Relaxed structures from a DFT study of the aqueous oxidation of the Si-Si bond of SiH2(OH)-Si(OH)3 (a cluster model of silicon) by H2O2; 3 further explicit waters, multistep oxidation

They can include metastable forms and fragments. Learned potentials proposed many of the starting structures.

The reactants' complex (14 H, 9 O and 2 Si atoms, singlet), relaxed in B3LYP-D4 in a continuum of water:
25
pbc="F F F"
O -0.199 1.257 -1.724
Si -1.056 2.077 -0.557
Si -1.145 0.82 1.426
O -1.781 -0.697 1.152
O -2.079 1.673 2.477
O 0.304 0.548 2.128
O -0.246 -2.929 0.932
O 0.52 -2.619 -0.248
O 2.17 -0.733 0.671
O -0.971 -1.248 -2.111
O 2.509 0.901 -1.426
H -0.483 0.315 -1.921
H -0.337 3.356 -0.341
H -2.433 2.386 -1.035
H -2.631 -0.776 0.69
H -2.21 1.351 3.384
H 1.016 0.066 1.629
H -0.848 -2.144 1.016
H -0.743 -1.607 -2.982
H 2.402 -0.121 -0.083
H 1.204 -1.97 0.088
H -0.452 -1.785 -1.463
H 2.926 1.752 -1.22
H 3.006 -0.982 1.094
H 1.556 1.11 -1.578

The products' complex (14 H, 9 O and 2 Si atoms, singlet), relaxed in B3LYP-D4 in a continuum of water:
25
pbc="F F F"
O -1.242 1.573 -0.809
Si -2.099 1.387 0.582
Si -0.533 -0.967 1.96
O -1.094 -1.408 3.432
O 0.869 -0.155 2.14
O -0.36 -2.302 1.039
O -1.067 -0.419 -2.535
O -1.699 -0.002 1.352
O 1.319 2.542 -0.931
O 2.356 0.21 -0.09
O 0.952 -1.779 -1.278
H -1.234 0.826 -1.481
H -1.766 2.558 1.419
H -3.549 1.305 0.305
H -0.56 -2.012 3.969
H 1.459 -0.019 1.353
H 0.115 -2.21 0.174
H -0.351 -0.977 -2.144
H 1.497 2.787 -1.851
H -1.853 -0.986 -2.551
H 0.371 2.262 -0.916
H 3.322 0.237 -0.016
H 2.075 1.097 -0.446
H 1.483 -2.452 -1.731
H 1.588 -1.094 -0.948

An intermediate (14 H, 9 O and 2 Si atoms, singlet), relaxed in B3LYP-D4 in a continuum of water:
25
pbc="F F F"
O -0.406 0.88 -2.184
Si -1.034 1.466 -0.73
Si -1.422 -0.217 0.861
O -2.612 -1.369 0.53
O -2.383 0.803 1.9
O -0.306 -0.497 2.102
O -0.814 -1.742 -1.401
O -0.262 -1.423 -0.101
O 2.19 -1.005 -0.437
O 2.313 0.781 -2.296
O 2.381 -0.022 1.931
H -0.553 -0.089 -2.255
H -0.043 2.468 -0.243
H -2.275 2.237 -1.037
H -3.502 -1.136 0.833
H -3.174 1.192 1.501
H -0.57 -0.06 2.926
H -1.732 -1.99 -1.162
H 1.338 0.949 -2.348
H 2.308 -0.28 -1.15
H 1.158 -1.191 -0.351
H 2.707 1.621 -2.015
H 2.851 -0.579 2.571
H 1.417 -0.193 2.084
H 2.425 -0.604 0.472

An intermediate (14 H, 9 O and 2 Si atoms, singlet), relaxed in B3LYP-D4 in a continuum of water:
25
pbc="F F F"
O 1.718 -0.783 1.298
Si 0.384 -1.889 0.816
Si -0.484 -0.632 -0.969
O -0.936 -1.622 -2.215
O 0.476 0.569 -1.64
O -1.77 0.333 -0.508
O -1.062 -3.1 0.598
O -0.977 -3.867 -0.639
O 1.314 1.697 2.023
O -1.768 3.048 -0.11
O 0.776 2.746 -0.186
H 2.459 -0.763 0.673
H -0.254 -1.708 2.152
H 1.316 -3.002 0.44
H -1.001 -2.559 -1.914
H 1.254 0.287 -2.146
H -2.473 -0.09 0.008
H -0.215 3.006 -0.139
H 1.034 2.358 0.763
H 1.487 0.729 1.782
H 2.129 2.023 2.436
H -1.908 2.09 -0.305
H -2.144 3.527 -0.865
H -0.131 -4.348 -0.552
H 0.774 1.948 -0.802
